Relaxed point defects in BiGeTe3 (R-3)

Each is one defect in a periodic cell, named by the atoms that it adds and removes. Nearby atoms may have rearranged, and its site needn't be the most stable one. Unless it was free, the lattice is the bulk crystal's, which may come from another functional.

Te in place of one Ge atom (Bi10Ge9Te31, charge -1, atomic moments summing to 0.6 μB), relaxed in r2SCAN+rVV10:
50
Lattice="0 -8.5005 -7.2269 11.0425 -6.3754 0 -3.6808 -10.6256 7.2269" pbc="T T T"
Te 4.93 -12.72 -5.654
Te 1.197 -10.504 -5.674
Te 8.552 -14.884 -5.615
Ge 3.662 -10.609 -4.826
Bi 3.648 -14.878 -3.684
Bi -0.033 -12.694 -3.602
Bi 7.328 -12.749 -3.6
Bi -0.011 -8.482 -3.603
Bi 7.378 -8.51 -3.598
Ge 7.324 -16.972 -2.394
Ge 3.68 -10.657 -2.409
Ge 0.032 -4.243 -2.394
Te 2.449 -17.009 -1.736
Te -1.145 -14.863 -1.677
Te 6.05 -14.841 -1.629
Te 2.458 -12.809 -1.646
Te 9.802 -12.722 -1.59
Te 6.15 -10.644 -1.568
Te -1.248 -10.538 -1.569
Te 2.428 -8.535 -1.575
Te 9.835 -8.494 -1.562
Te 6.124 -6.383 -1.603
Te 2.51 -4.269 -1.584
Te 6.149 -19.101 -1.516
Te 0.053 -8.494 1.457
Te 4.837 -8.533 1.532
Te 1.339 -5.872 1.492
Te 4.895 -21.25 1.602
Te 1.25 -19.12 1.614
Te 4.876 -17.069 1.587
Te -2.449 -17.002 1.559
Te 1.225 -14.978 1.59
Te 8.212 -14.832 1.555
Te -2.414 -12.751 1.605
Te 4.959 -12.809 1.617
Te 1.446 -11.067 1.558
Te 8.535 -10.649 1.63
Ge 7.377 -21.244 2.415
Ge 3.702 -14.912 2.426
Ge 7.298 -8.506 2.414
Bi -0.005 -17 3.597
Bi 7.374 -17.015 3.628
Bi 0.034 -12.799 3.629
Bi 3.701 -10.658 3.623
Bi 7.379 -12.738 3.729
Ge 0.013 -8.495 4.343
Ge 3.713 -14.891 4.845
Te -1.172 -10.612 5.499
Te 6.184 -14.922 5.712
Te 2.491 -12.745 5.664

Te in place of one Ge atom (Bi10Ge9Te31, charge -3, atomic moments summing to 0.6 μB), relaxed in r2SCAN+rVV10:
50
Lattice="0 -8.5005 -7.2269 11.0425 -6.3754 0 -3.6808 -10.6256 7.2269" pbc="T T T"
Te 1.202 -10.165 -5.792
Te 8.514 -14.998 -5.569
Te 4.681 -12.939 -5.587
Ge 3.599 -10.665 -4.906
Ge 7.305 -17.07 -4.583
Bi 7.21 -12.784 -3.753
Bi -0.108 -8.462 -3.463
Bi 3.562 -15.148 -3.372
Bi -0.116 -12.686 -3.314
Ge 3.629 -10.663 -2.48
Ge -0.083 -4.314 -2.528
Ge 7.343 -16.954 -2.167
Te -1.023 -15.038 -1.81
Te 6.041 -6.468 -1.774
Te 2.424 -4.475 -1.806
Te 6.112 -10.626 -1.684
Te 2.479 -8.465 -1.691
Te 2.331 -17.236 -1.613
Te 9.653 -12.713 -1.589
Te 9.776 -8.599 -1.576
Te 6.142 -14.753 -1.49
Te 2.452 -12.74 -1.463
Te 6.216 -19.145 -1.413
Te -1.241 -10.395 -1.299
Te 1.047 -4.836 1.18
Te 4.837 -21.291 1.434
Te 1.308 -19.262 1.498
Te -2.584 -17.085 1.475
Te 4.897 -17.043 1.504
Te 1.238 -14.902 1.451
Te -2.399 -12.782 1.544
Te 4.977 -12.782 1.624
Te 1.403 -7.479 1.73
Te 8.532 -10.682 1.818
Te 4.869 -8.564 1.768
Te 8.723 -14.929 1.919
Te 1.251 -10.732 1.901
Ge 7.31 -21.264 2.273
Ge 3.706 -14.898 2.334
Bi -0.041 -17.055 3.313
Bi 3.72 -19.161 3.514
Bi 7.395 -17.027 3.598
Bi 0.001 -12.834 3.583
Bi 7.436 -12.87 3.715
Bi 3.665 -10.758 3.79
Ge -0.028 -8.805 3.761
Ge 3.686 -14.984 4.758
Te -1.188 -10.689 5.447
Te 6.128 -15.063 5.703
Te 2.434 -12.921 5.702

Te in place of one Bi atom (Bi19Ge20Te61, charge +1), relaxed in r2SCAN+rVV10:
100
Lattice="-7.3617 12.7508 0 3.6808 -2.1251 14.4537 11.0425 10.6256 -7.2269" pbc="T T T"
Te 8.568 14.887 -5.651
Te 8.667 10.625 -5.614
Te 4.922 17.015 -5.646
Te 4.875 21.311 -5.608
Ge 7.38 8.483 -4.838
Ge 3.678 14.88 -4.829
Bi 3.662 10.628 -3.616
Te 11.036 10.626 -3.629
Bi 7.33 12.769 -3.625
Bi -0.01 16.991 -3.632
Bi 7.364 17.007 -3.615
Bi 3.68 19.095 -3.622
Ge 7.347 8.525 -2.423
Ge 3.674 14.869 -2.411
Te 2.443 4.264 -1.593
Te 6.147 6.379 -1.595
Te 2.464 8.505 -1.595
Te 9.847 8.57 -1.646
Te -1.242 10.647 -1.598
Te 6.114 10.652 -1.6
Te 2.435 12.741 -1.588
Te 9.833 12.686 -1.631
Te -1.219 14.881 -1.602
Te 6.149 14.87 -1.594
Te 2.44 17.015 -1.602
Te 6.112 19.103 -1.58
Te 1.206 2.067 1.633
Te 4.89 4.245 1.6
Te 1.237 6.369 1.593
Te 8.6 6.386 1.589
Te -2.463 8.505 1.592
Te 4.931 8.483 1.609
Te 1.211 10.613 1.597
Te 8.572 10.622 1.59
Te -2.434 12.772 1.586
Te 4.919 12.752 1.586
Te 8.603 14.847 1.595
Te 1.24 14.853 1.593
Te 4.893 16.996 1.588
Te 4.913 21.233 1.596
Ge -0.015 4.247 2.409
Ge 3.683 10.621 2.409
Ge 11.04 10.621 2.409
Ge -3.672 10.652 2.412
Ge 0.008 16.994 2.403
Ge 7.365 16.995 2.393
Bi 3.707 2.137 3.628
Bi 3.68 6.386 3.627
Bi -0.001 8.5 3.619
Bi 7.363 8.503 3.624
Bi 0.01 12.747 3.614
Bi 7.356 12.748 3.616
Bi 3.686 14.871 3.613
Bi 3.679 19.125 3.617
Ge 0.013 4.242 4.825
Ge 7.361 4.258 4.822
Ge -3.704 10.612 4.827
Ge 3.672 10.624 4.827
Ge 11.043 10.632 4.826
Ge 7.353 16.997 4.812
Te 2.365 0.004 5.595
Te -1.245 6.363 5.641
Te 6.118 6.391 5.637
Te 2.424 8.493 5.641
Te -1.238 10.628 5.645
Te 6.142 10.622 5.644
Te 2.438 12.764 5.635
Te 9.801 12.768 5.633
Te -1.24 14.87 5.64
Te 6.119 14.866 5.639
Te 2.467 16.997 5.641
Te 6.12 19.138 5.62
Te 2.474 4.253 5.655
Te 9.824 8.496 5.662
Te 1.233 2.134 8.823
Te 4.929 4.238 8.828
Te 1.212 6.374 8.815
Te 8.592 6.384 8.804
Te -2.44 8.503 8.805
Te 4.916 8.51 8.804
Te 1.235 10.61 8.816
Te 8.602 10.615 8.814
Te 4.894 12.746 8.802
Te -2.483 12.757 8.808
Te 1.237 14.886 8.804
Te 4.929 16.976 8.801
Ge 3.681 6.376 9.628
Ge -0.006 12.751 9.614
Bi 3.676 2.131 10.845
Bi 0.005 4.25 10.847
Bi 7.365 4.257 10.835
Bi -0.003 8.502 10.837
Bi -3.681 10.619 10.835
Bi 3.676 10.621 10.834
Ge 3.673 6.381 12.046
Ge -0.008 12.753 12.034
Te 2.471 0.004 12.859
Te 2.438 4.249 12.872
Te -1.228 6.388 12.879
Te -1.24 10.621 12.857
